Relaxed surfaces of SiGeNi6 (P4/mmm)

Miller indices refer to the conventional cell with roughly a = 3.5 Å, c = 7.0 Å. A slab's termination, or an adsorbate's site, needn't be the most stable one. Unless it was free, the lattice is the bulk crystal's, which may come from another functional.

A (112) slab with C added as an adsorbate (CGe4Ni24Si4), relaxed in RPBE with the first 16 atoms held:
33
Lattice="5.0507 0 0 0 8.7481 0 0 0 20.2261" pbc="T T F"
Ge 0 2.917 5.677
Ni 1.281 0.682 5.777
Ni 3.77 0.682 5.777
Ni 2.525 2.916 5.796
Ni 1.262 5.157 5.821
Ni 3.789 5.157 5.821
Ni 0 7.274 5.801
Si 2.525 7.286 5.84
Ni 0 1.464 7.823
Ge 2.525 1.46 7.815
Si 0 5.829 7.819
Ni 1.255 7.977 7.824
Ni 3.796 7.977 7.824
Ni 1.26 3.689 7.854
Ni 3.79 3.689 7.854
Ni 2.525 5.823 7.851
Ge 0.002 0.002 9.898
Ni 2.541 0 9.944
Ni 1.265 2.218 9.948
Ni 3.762 2.245 9.939
Ni 0.005 4.393 9.85
Si 2.519 4.384 9.876
Ni 1.261 6.524 9.861
Ni 3.785 6.513 9.857
Si 0.002 2.994 11.832
Ni 1.254 5.036 11.883
Ni 3.769 5.015 11.874
Ni 5.02 7.313 11.899
Ge 2.512 7.192 12.012
Ni 1.313 0.728 12.124
Ni 3.851 0.846 12.125
Ni 2.488 2.892 12.127
C 2.547 1.452 13.201

A (112) slab with C added as an adsorbate (CGe4Ni24Si4), relaxed in RPBE with the first 16 atoms held:
33
Lattice="5.0507 0 0 0 8.7481 0 0 0 20.2261" pbc="T T F"
Ge 0 2.917 5.677
Ni 1.281 0.682 5.777
Ni 3.77 0.682 5.777
Ni 2.525 2.916 5.796
Ni 1.262 5.157 5.821
Ni 3.789 5.157 5.821
Ni 0 7.274 5.801
Si 2.525 7.286 5.84
Ni 0 1.464 7.823
Ge 2.525 1.46 7.815
Si 0 5.829 7.819
Ni 1.255 7.977 7.824
Ni 3.796 7.977 7.824
Ni 1.26 3.689 7.854
Ni 3.79 3.689 7.854
Ni 2.525 5.823 7.851
Si 2.525 4.384 9.829
Ni 2.525 0.008 9.886
Ni 1.291 2.246 9.905
Ni 3.759 2.246 9.905
Ni 0 4.37 9.934
Ni 1.275 6.49 9.905
Ni 3.776 6.49 9.905
Ge 0 8.737 9.895
Si 0 2.827 11.805
Ni 1.24 0.78 11.956
Ni 3.811 0.78 11.956
Ni 1.235 5.07 12.045
Ni 3.815 5.07 12.045
Ni 0 7.31 11.951
Ge 2.525 7.402 12.017
Ni 2.525 2.918 12.051
C 2.525 4.394 13.051

A (112) slab with C added as an adsorbate (CGe4Ni24Si4), relaxed in RPBE with the first 16 atoms held:
33
Lattice="5.0507 0 0 0 8.7481 0 0 0 20.2261" pbc="T T F"
Ge 0 2.917 5.677
Ni 1.281 0.682 5.777
Ni 3.77 0.682 5.777
Ni 2.525 2.916 5.796
Ni 1.262 5.157 5.821
Ni 3.789 5.157 5.821
Ni 0 7.274 5.801
Si 2.525 7.286 5.84
Ni 0 1.464 7.823
Ge 2.525 1.46 7.815
Si 0 5.829 7.819
Ni 1.255 7.977 7.824
Ni 3.796 7.977 7.824
Ni 1.26 3.689 7.854
Ni 3.79 3.689 7.854
Ni 2.525 5.823 7.851
Si 2.518 4.341 9.826
Ni 3.921 6.566 9.79
Ni 3.805 2.217 9.899
Ni 1.318 2.254 9.914
Ni 5.031 4.379 9.89
Ge 0.034 8.742 9.901
Ni 2.538 8.732 9.902
Ni 1.406 6.431 10.093
Ni 3.188 5.447 11.811
Ni 3.784 0.804 11.947
Si 0.097 2.724 11.89
Ni 1.257 0.824 11.958
Ni 2.653 3.075 12.001
Ni 4.935 7.393 11.959
Ni 0.645 5.001 12.197
Ge 2.358 7.552 12.225
C 4.102 4.15 12.66
